Relaxed surfaces of W (Im-3m)

Miller indices refer to the conventional cell with roughly a = 3.2 Å. A slab's termination, or an adsorbate's site, needn't be the most stable one. Unless it was free, the lattice is the bulk crystal's, which may come from another functional.

A (110) slab with H2O added as an adsorbate (H2OW16), relaxed in RPBE with the first 8 atoms held:
19
Lattice="5.537 0 0 -1.8457 5.2203 0 0 0 21.5214" pbc="T T F"
W 0 0 6.193
W 2.768 0 6.193
W -0.923 2.61 6.193
W 1.846 2.61 6.193
W 0.923 1.305 8.375
W 3.691 1.305 8.375
W 0 3.915 8.375
W 2.768 3.915 8.375
W 1.847 2.613 10.648
W 3.689 5.219 10.648
W 2.756 0.009 10.658
W -0.912 2.602 10.656
W 3.694 1.308 12.806
W -0.001 3.913 12.806
W 2.768 3.917 12.826
W 0.915 1.311 12.935
O 0.968 1.292 15.334
H 1.03 0.325 15.474
H 1.882 1.626 15.452

A (110) slab with NH3 added as an adsorbate (H3NW16), relaxed in RPBE with the first 8 atoms held:
20
Lattice="5.537 0 0 -1.8457 5.2203 0 0 0 21.5214" pbc="T T F"
W 0 0 6.193
W 2.768 0 6.193
W -0.923 2.61 6.193
W 1.846 2.61 6.193
W 0.923 1.305 8.375
W 3.691 1.305 8.375
W 0 3.915 8.375
W 2.768 3.915 8.375
W 1.849 2.616 10.646
W 3.687 5.216 10.647
W 2.753 0.011 10.657
W -0.908 2.6 10.656
W 3.69 1.308 12.808
W -0.002 3.916 12.808
W 2.767 3.918 12.825
W 0.923 1.306 12.971
N 0.947 1.283 15.302
H 1.743 0.73 15.628
H 0.082 0.868 15.658
H 1.037 2.239 15.655
